Relaxed structures: SrHfO3/CaHfO3 on KTaO3(001)

Each layer is strained to the substrate's lattice, and an alloy is one ordered cell. In a superlattice, the layers' middles were held while the interfaces relaxed.

A superlattice of the two layers (Ca11Hf24O72Sr13), relaxed in r2SCAN:
120
Lattice="5.643 0 0 0 5.643 0 0 -0.0114 49.1299" pbc="T T T"
Hf 2.788 2.791 -0.001
Hf 0.033 5.612 -0.001
O 3.936 1.099 0.303
O 4.528 3.921 0.303
Ca 5.614 2.567 1.949
Ca 2.85 5.389 1.949
O 0.539 0.189 1.995
O 2.282 3.01 1.995
O 3.934 1.107 3.542
O 4.53 3.928 3.542
Hf 2.834 2.815 3.989
Hf 5.63 5.636 3.989
O 1.133 1.678 4.412
O 1.688 4.499 4.412
Ca 2.756 0.249 5.971
O 3.407 2.606 5.979
Ca 0.066 3.071 5.971
O 5.058 5.428 5.979
O 1.13 1.69 7.539
O 1.692 4.512 7.539
Hf 0 0 7.972
Hf 2.821 2.821 7.972
O 3.951 1.131 8.405
O 4.513 3.953 8.405
O 0.579 0.209 9.965
Ca 5.586 2.568 9.965
O 2.242 3.031 9.965
Ca 2.879 5.39 9.965
O 3.951 1.131 11.526
O 4.513 3.953 11.526
Hf 0 0 11.958
Hf 2.821 2.821 11.958
O 1.13 1.69 12.391
O 1.692 4.512 12.391
Ca 2.764 0.253 13.951
O 3.401 2.612 13.951
Ca 0.057 3.075 13.951
O 5.064 5.434 13.951
O 1.131 1.69 15.5
O 1.688 4.514 15.522
Hf 5.638 0.009 15.945
Hf 2.821 2.822 15.944
O 3.945 1.131 16.385
O 4.512 3.957 16.388
O 0.566 0.239 17.939
O 2.246 3.008 17.935
Ca 5.578 2.591 17.963
Ca 2.867 5.389 17.962
O 4.489 3.977 19.532
O 3.933 1.134 19.564
Hf 0.008 0.006 19.926
Hf 2.787 2.823 19.931
O 1.696 4.534 20.237
O 1.08 1.74 20.376
Sr 2.786 0.186 22.003
O 3.297 2.775 21.971
Ca 5.631 3.046 22.022
O 5.283 5.44 21.977
O 1.109 1.736 23.693
O 1.709 4.539 23.871
Hf 5.624 0.032 24.018
Hf 2.85 2.847 24.016
O 3.913 1.102 24.236
O 4.557 3.931 24.259
O 0.226 0.079 26.11
Sr 0.028 2.796 26.132
O 2.61 2.8 26.108
Sr 2.799 5.613 26.13
O 4.557 1.72 28.136
O 3.933 4.529 28.093
Hf 2.814 2.804 28.198
Hf 0.022 5.635 28.199
O 1.767 1.054 28.316
O 1.076 3.883 28.275
O 5.563 -0.003 30.293
O 2.9 2.849 30.293
Sr 5.623 2.801 30.296
Sr 2.858 5.607 30.301
Hf 0 -0.004 32.388
O 3.892 1.066 32.405
O 1.071 1.746 32.37
Hf 2.821 2.817 32.388
O 4.572 3.888 32.405
O 1.751 4.568 32.37
O 0.029 -0.005 34.48
Sr 2.814 -0.005 34.48
Sr 0.008 2.816 34.48
O 2.793 2.816 34.48
Hf 0 -0.006 36.573
O 1.751 1.065 36.591
O 4.572 1.745 36.555
Hf 2.821 2.815 36.573
O 1.071 3.886 36.591
O 3.892 4.566 36.555
Sr 2.829 -0.007 38.666
O 5.614 -0.007 38.666
O 2.85 2.814 38.666
Sr 5.635 2.814 38.666
O 1.068 1.75 40.719
O 1.754 4.572 40.719
Hf 0.004 0 40.76
O 3.899 1.074 40.798
Hf 2.817 2.821 40.761
O 4.565 3.896 40.798
Sr 2.79 0.022 42.846
Sr 0.031 2.844 42.846
O 2.711 2.802 42.853
O 0.11 5.624 42.852
O 4.574 1.755 44.827
O 3.891 4.577 44.827
Hf 5.627 0.008 44.947
Hf 2.837 2.83 44.947
O 1.714 1.112 45.047
O 1.107 3.933 45.047
Sr 2.845 0.029 47.004
O 3.074 2.779 47.036
Sr 5.619 2.851 47.004
O 5.39 5.601 47.036
O 1.083 1.711 48.85
O 1.739 4.532 48.85
